Relaxed structures from a DFT study of RuCl(CO) adsorbed on Al-terminated RuAl(100) precovered with 5.6 C per nm²

They can include metastable forms and reference structures, such as a clean host or a free molecule. Learned potentials proposed many of the starting structures, and made any amorphous part.

A slab (Al48C7ClORu37), relaxed in rev-vdW-DF2 with the first 48 atoms held:
94
Lattice="10.7907 0 0 -4.1503 9.9606 0 0 0 27.5" pbc="T T F"
Al 0 0 6
Al 4.15 0.83 6
Al 8.3 1.66 6
Al 1.66 2.49 6
Al 5.81 3.32 6
Al -0.83 4.15 6
Al 3.32 4.98 6
Al 7.471 5.81 6
Al 0.83 6.64 6
Al 4.98 7.471 6
Al -1.66 8.3 6
Al 2.49 9.131 6
Ru 2.075 0.415 7.496
Ru 6.225 1.245 7.496
Ru -0.415 2.075 7.496
Ru 3.735 2.905 7.496
Ru 7.886 3.735 7.496
Ru 1.245 4.565 7.496
Ru 5.395 5.395 7.496
Ru -1.245 6.225 7.496
Ru 2.905 7.056 7.496
Ru 7.055 7.886 7.496
Ru 0.415 8.716 7.496
Ru 4.565 9.546 7.496
Al 0 0 8.993
Al 4.15 0.83 8.993
Al 8.3 1.66 8.993
Al 1.66 2.49 8.993
Al 5.81 3.32 8.993
Al -0.83 4.15 8.993
Al 3.32 4.98 8.993
Al 7.471 5.81 8.993
Al 0.83 6.64 8.993
Al 4.98 7.471 8.993
Al -1.66 8.3 8.993
Al 2.49 9.131 8.993
Ru 2.075 0.415 10.489
Ru 6.225 1.245 10.489
Ru -0.415 2.075 10.489
Ru 3.735 2.905 10.489
Ru 7.886 3.735 10.489
Ru 1.245 4.565 10.489
Ru 5.395 5.395 10.489
Ru -1.245 6.225 10.489
Ru 2.905 7.056 10.489
Ru 7.055 7.886 10.489
Ru 0.415 8.716 10.489
Ru 4.565 9.546 10.489
Al 6.633 9.943 11.775
Al 2.504 9.101 11.944
Al 4.138 0.805 11.967
Al 8.321 1.693 11.956
Al 1.671 2.498 11.953
Al 5.838 3.343 11.974
Al -0.851 4.15 11.969
Al 3.298 4.998 11.985
Al 7.46 5.804 11.997
Al 0.814 6.66 11.997
Al 4.973 7.464 11.976
Al -1.639 8.267 11.993
Ru 6.267 1.194 13.346
Ru -0.38 1.956 13.485
Ru 3.77 2.88 13.457
Ru 1.201 4.579 13.453
Ru -1.278 6.218 13.541
Ru 7.025 7.962 13.475
Ru 4.624 9.561 13.458
Ru 2.057 0.349 13.648
Ru 7.91 3.723 13.585
Ru 5.307 5.437 13.608
Ru 2.921 7.109 13.623
Ru 0.404 8.775 13.662
C 0.053 0.022 13.844
Al 1.701 2.526 14.802
Al 5.884 3.243 14.878
Al -0.826 4.084 14.917
Al 7.392 5.883 14.949
Al 0.781 6.577 14.942
C 4.081 6.263 15.01
C -0.855 9.55 15.05
Al 8.201 1.622 15.106
Al 3.106 4.618 15.089
Al 4.376 1.165 15.152
Al -1.832 7.912 15.239
Al 2.623 9.37 15.153
Al 5.135 7.786 15.382
C 6.255 1.379 15.619
C 4.583 9.694 15.701
C 7.08 7.76 15.809
Al 6.582 9.74 15.946
Ru 1.004 4.004 16.57
C 0.752 2.293 17.072
O 0.533 1.07 17.182
Cl 0.814 6.408 17.241

A slab (Al48C7ClORu37), relaxed in rev-vdW-DF2 with the first 48 atoms held:
94
Lattice="10.7907 0 0 -4.1503 9.9606 0 0 0 27.5" pbc="T T F"
Al 0 0 6
Al 4.15 0.83 6
Al 8.3 1.66 6
Al 1.66 2.49 6
Al 5.81 3.32 6
Al -0.83 4.15 6
Al 3.32 4.98 6
Al 7.471 5.81 6
Al 0.83 6.64 6
Al 4.98 7.471 6
Al -1.66 8.3 6
Al 2.49 9.131 6
Ru 2.075 0.415 7.496
Ru 6.225 1.245 7.496
Ru -0.415 2.075 7.496
Ru 3.735 2.905 7.496
Ru 7.886 3.735 7.496
Ru 1.245 4.565 7.496
Ru 5.395 5.395 7.496
Ru -1.245 6.225 7.496
Ru 2.905 7.056 7.496
Ru 7.055 7.886 7.496
Ru 0.415 8.716 7.496
Ru 4.565 9.546 7.496
Al 0 0 8.993
Al 4.15 0.83 8.993
Al 8.3 1.66 8.993
Al 1.66 2.49 8.993
Al 5.81 3.32 8.993
Al -0.83 4.15 8.993
Al 3.32 4.98 8.993
Al 7.471 5.81 8.993
Al 0.83 6.64 8.993
Al 4.98 7.471 8.993
Al -1.66 8.3 8.993
Al 2.49 9.131 8.993
Ru 2.075 0.415 10.489
Ru 6.225 1.245 10.489
Ru -0.415 2.075 10.489
Ru 3.735 2.905 10.489
Ru 7.886 3.735 10.489
Ru 1.245 4.565 10.489
Ru 5.395 5.395 10.489
Ru -1.245 6.225 10.489
Ru 2.905 7.056 10.489
Ru 7.055 7.886 10.489
Ru 0.415 8.716 10.489
Ru 4.565 9.546 10.489
Al 6.644 9.934 11.775
Al 8.314 1.651 11.947
Al -0.822 4.153 11.949
Al 4.159 0.813 11.995
Al 1.689 2.499 11.973
Al 5.815 3.339 11.959
Al 3.282 4.979 11.997
Al 7.455 5.829 11.978
Al 0.799 6.649 12.01
Al 4.974 7.481 11.967
Al -1.647 8.264 12.009
Al 2.487 9.131 11.985
Ru 7.926 3.725 13.355
Ru 6.293 1.241 13.472
Ru -0.387 1.974 13.511
Ru 3.799 2.909 13.515
Ru 1.157 4.555 13.506
Ru 7.024 7.922 13.518
Ru 4.664 9.57 13.459
Ru 2.041 0.35 13.645
Ru 5.322 5.477 13.602
Ru -1.317 6.194 13.56
Ru 2.903 7.078 13.581
Ru 0.383 8.747 13.668
C 0.048 0.01 13.837
Al 1.716 2.512 14.819
Al 5.981 3.36 14.879
Al 0.735 6.573 14.937
Al 4.425 1.097 15.021
C 4.092 6.277 14.997
Al 2.667 9.261 14.96
Al 8.217 1.705 15.138
Al -1.009 4.088 15.079
Al 3.092 4.653 15.103
C -0.899 9.577 15.139
Al 7.426 5.739 15.169
Al -1.861 7.919 15.25
Al 5.096 7.811 15.428
C 7.836 3.704 15.634
C 7.042 7.757 15.818
C 4.489 9.743 15.76
Al 6.52 9.764 15.939
Ru 0.996 4.029 16.575
C 0.757 2.302 17.022
O 0.501 1.094 17.176
Cl 0.889 6.409 17.237

A slab (Al48C7ClORu37), relaxed in rev-vdW-DF2 with the first 48 atoms held:
94
Lattice="10.7907 0 0 -4.1503 9.9606 0 0 0 27.5" pbc="T T F"
Al 0 0 6
Al 4.15 0.83 6
Al 8.3 1.66 6
Al 1.66 2.49 6
Al 5.81 3.32 6
Al -0.83 4.15 6
Al 3.32 4.98 6
Al 7.471 5.81 6
Al 0.83 6.64 6
Al 4.98 7.471 6
Al -1.66 8.3 6
Al 2.49 9.131 6
Ru 2.075 0.415 7.496
Ru 6.225 1.245 7.496
Ru -0.415 2.075 7.496
Ru 3.735 2.905 7.496
Ru 7.886 3.735 7.496
Ru 1.245 4.565 7.496
Ru 5.395 5.395 7.496
Ru -1.245 6.225 7.496
Ru 2.905 7.056 7.496
Ru 7.055 7.886 7.496
Ru 0.415 8.716 7.496
Ru 4.565 9.546 7.496
Al 0 0 8.993
Al 4.15 0.83 8.993
Al 8.3 1.66 8.993
Al 1.66 2.49 8.993
Al 5.81 3.32 8.993
Al -0.83 4.15 8.993
Al 3.32 4.98 8.993
Al 7.471 5.81 8.993
Al 0.83 6.64 8.993
Al 4.98 7.471 8.993
Al -1.66 8.3 8.993
Al 2.49 9.131 8.993
Ru 2.075 0.415 10.489
Ru 6.225 1.245 10.489
Ru -0.415 2.075 10.489
Ru 3.735 2.905 10.489
Ru 7.886 3.735 10.489
Ru 1.245 4.565 10.489
Ru 5.395 5.395 10.489
Ru -1.245 6.225 10.489
Ru 2.905 7.056 10.489
Ru 7.055 7.886 10.489
Ru 0.415 8.716 10.489
Ru 4.565 9.546 10.489
Al 1.629 2.466 11.917
Al 3.318 5.012 11.93
Al 7.477 5.805 11.946
Al 4.984 7.486 11.944
Al -0.009 0.027 11.96
Al 4.156 0.786 11.979
Al 8.285 1.675 11.998
Al 5.836 3.32 11.972
Al -0.85 4.12 11.985
Al 0.846 6.645 12.001
Al -1.611 8.3 11.969
Al 2.485 9.137 11.972
Ru 3.717 2.926 13.328
Ru 1.289 4.489 13.408
Ru -1.223 6.175 13.445
Ru 7.083 7.903 13.356
Ru 6.216 1.251 13.494
Ru 5.358 5.448 13.541
Ru 2.978 7.069 13.549
Ru 2.008 0.47 13.614
Ru -0.423 2.095 13.584
Ru 7.825 3.832 13.591
Ru 0.389 8.708 13.653
Ru 4.671 9.559 13.72
Al 2.445 9.184 14.783
Al 4.136 0.981 14.916
C 0.979 1.524 14.879
Al 5.669 3.284 14.93
Al 7.568 5.903 14.93
C 4.196 6.295 14.947
Al 0.811 6.548 14.915
Al -1.635 8.106 14.913
Al 8.068 1.906 14.951
Al -0.75 4.266 15.086
Al 3.217 4.691 15.099
Al 5.431 7.658 15.224
C 9.33 0.423 15.334
Al -3.695 9.559 15.348
C 1.245 4.729 15.573
C 3.864 2.841 15.694
C 7.336 7.692 15.785
Al 1.907 2.89 16.036
Ru -0.409 1.674 16.388
Cl -1.443 3.859 17.288
C -0.091 0.922 18.111
O 0.102 0.404 19.128

A slab (Al48C7ClORu37), relaxed in rev-vdW-DF2 with the first 48 atoms held:
94
Lattice="10.7907 0 0 -4.1503 9.9606 0 0 0 27.5" pbc="T T F"
Al 0 0 6
Al 4.15 0.83 6
Al 8.3 1.66 6
Al 1.66 2.49 6
Al 5.81 3.32 6
Al -0.83 4.15 6
Al 3.32 4.98 6
Al 7.471 5.81 6
Al 0.83 6.64 6
Al 4.98 7.471 6
Al -1.66 8.3 6
Al 2.49 9.131 6
Ru 2.075 0.415 7.496
Ru 6.225 1.245 7.496
Ru -0.415 2.075 7.496
Ru 3.735 2.905 7.496
Ru 7.886 3.735 7.496
Ru 1.245 4.565 7.496
Ru 5.395 5.395 7.496
Ru -1.245 6.225 7.496
Ru 2.905 7.056 7.496
Ru 7.055 7.886 7.496
Ru 0.415 8.716 7.496
Ru 4.565 9.546 7.496
Al 0 0 8.993
Al 4.15 0.83 8.993
Al 8.3 1.66 8.993
Al 1.66 2.49 8.993
Al 5.81 3.32 8.993
Al -0.83 4.15 8.993
Al 3.32 4.98 8.993
Al 7.471 5.81 8.993
Al 0.83 6.64 8.993
Al 4.98 7.471 8.993
Al -1.66 8.3 8.993
Al 2.49 9.131 8.993
Ru 2.075 0.415 10.489
Ru 6.225 1.245 10.489
Ru -0.415 2.075 10.489
Ru 3.735 2.905 10.489
Ru 7.886 3.735 10.489
Ru 1.245 4.565 10.489
Ru 5.395 5.395 10.489
Ru -1.245 6.225 10.489
Ru 2.905 7.056 10.489
Ru 7.055 7.886 10.489
Ru 0.415 8.716 10.489
Ru 4.565 9.546 10.489
Al 0.028 0.011 11.93
Al 1.656 2.467 11.914
Al 3.345 5.006 11.938
Al 4.981 7.45 11.924
Al 4.169 0.791 11.999
Al 8.287 1.692 11.984
Al 5.843 3.34 12.008
Al -0.88 4.145 11.98
Al 7.472 5.774 12.001
Al 0.807 6.682 12.013
Al -1.625 8.295 12.011
Al 2.442 9.13 11.99
Ru 1.244 4.532 13.331
Ru 4.596 9.54 13.336
Ru 3.706 2.922 13.369
Ru 7.037 7.905 13.397
Ru 6.238 1.258 13.485
Ru -1.279 6.208 13.506
Ru 2.048 0.482 13.579
Ru -0.352 2.045 13.561
Ru 5.392 5.454 13.58
Ru 2.995 7.032 13.594
Ru 7.921 3.713 13.674
Ru 0.43 8.724 13.767
C 0.948 1.429 14.89
Al 5.715 3.295 14.942
Al -0.721 4.218 14.947
C 4.205 6.381 14.921
Al 2.657 9.185 14.941
Al 4.22 0.978 14.959
Al 8.271 1.535 14.965
Al 0.813 6.501 14.952
Al -1.68 8.236 14.977
Al 3.05 4.741 15.078
Al 7.495 5.926 15.149
Al 6.433 9.801 15.055
C 7.244 8.006 15.559
C 3.841 2.855 15.673
C 1.105 4.636 15.678
C 4.491 9.644 15.698
Al 1.857 2.803 15.883
Al 5.316 7.878 16.11
Ru 4.974 5.507 16.437
Cl 7.373 5.076 17.318
C 3.947 5.831 17.982
O 3.232 6.052 18.87

A slab (Al48C6Ru36), relaxed in rev-vdW-DF2 with the first 48 atoms held:
90
Lattice="10.7907 0 0 -4.1503 9.9606 0 0 0 27.5" pbc="T T F"
Al 0 0 6
Al 4.15 0.83 6
Al 8.3 1.66 6
Al 1.66 2.49 6
Al 5.81 3.32 6
Al -0.83 4.15 6
Al 3.32 4.98 6
Al 7.471 5.81 6
Al 0.83 6.64 6
Al 4.98 7.471 6
Al -1.66 8.3 6
Al 2.49 9.131 6
Ru 2.075 0.415 7.496
Ru 6.225 1.245 7.496
Ru -0.415 2.075 7.496
Ru 3.735 2.905 7.496
Ru 7.886 3.735 7.496
Ru 1.245 4.565 7.496
Ru 5.395 5.395 7.496
Ru -1.245 6.225 7.496
Ru 2.905 7.056 7.496
Ru 7.055 7.886 7.496
Ru 0.415 8.716 7.496
Ru 4.565 9.546 7.496
Al 0 0 8.993
Al 4.15 0.83 8.993
Al 8.3 1.66 8.993
Al 1.66 2.49 8.993
Al 5.81 3.32 8.993
Al -0.83 4.15 8.993
Al 3.32 4.98 8.993
Al 7.471 5.81 8.993
Al 0.83 6.64 8.993
Al 4.98 7.471 8.993
Al -1.66 8.3 8.993
Al 2.49 9.131 8.993
Ru 2.075 0.415 10.489
Ru 6.225 1.245 10.489
Ru -0.415 2.075 10.489
Ru 3.735 2.905 10.489
Ru 7.886 3.735 10.489
Ru 1.245 4.565 10.489
Ru 5.395 5.395 10.489
Ru -1.245 6.225 10.489
Ru 2.905 7.056 10.489
Ru 7.055 7.886 10.489
Ru 0.415 8.716 10.489
Ru 4.565 9.546 10.489
Al 6.636 9.957 11.721
Al 4.138 0.82 11.961
Al 8.328 1.687 11.972
Al 1.657 2.49 11.952
Al 5.816 3.345 11.983
Al -0.85 4.135 11.961
Al 3.305 4.991 11.99
Al 7.455 5.797 11.985
Al 0.83 6.654 11.974
Al 4.977 7.464 11.975
Al -1.642 8.278 11.981
Al 2.521 9.109 11.953
Ru 6.26 1.205 13.356
Ru 3.741 2.852 13.496
Ru 1.2 4.551 13.494
Ru -1.294 6.233 13.528
Ru 7.046 7.943 13.493
Ru 4.669 9.563 13.478
Ru -0.379 1.965 13.595
Ru 7.891 3.721 13.571
Ru 5.334 5.441 13.584
Ru 2.946 7.127 13.619
Ru 0.41 8.807 13.625
Ru 2.057 0.348 13.663
C -4.107 9.922 13.711
Al 0.797 6.627 14.733
Al 1.671 2.523 14.814
Al -0.855 4.145 14.8
Al 5.871 3.25 14.876
Al 3.153 4.696 14.956
Al 7.37 5.86 14.952
Al 8.209 1.627 15.136
C 4.135 6.279 15.098
C -0.828 9.527 15.052
Al 4.396 1.144 15.177
Al 2.635 9.398 15.156
Al -1.82 7.908 15.256
Al 5.138 7.79 15.511
C 6.263 1.406 15.663
C 4.593 9.697 15.733
Al 6.612 9.764 15.75
C 7.098 7.75 15.812
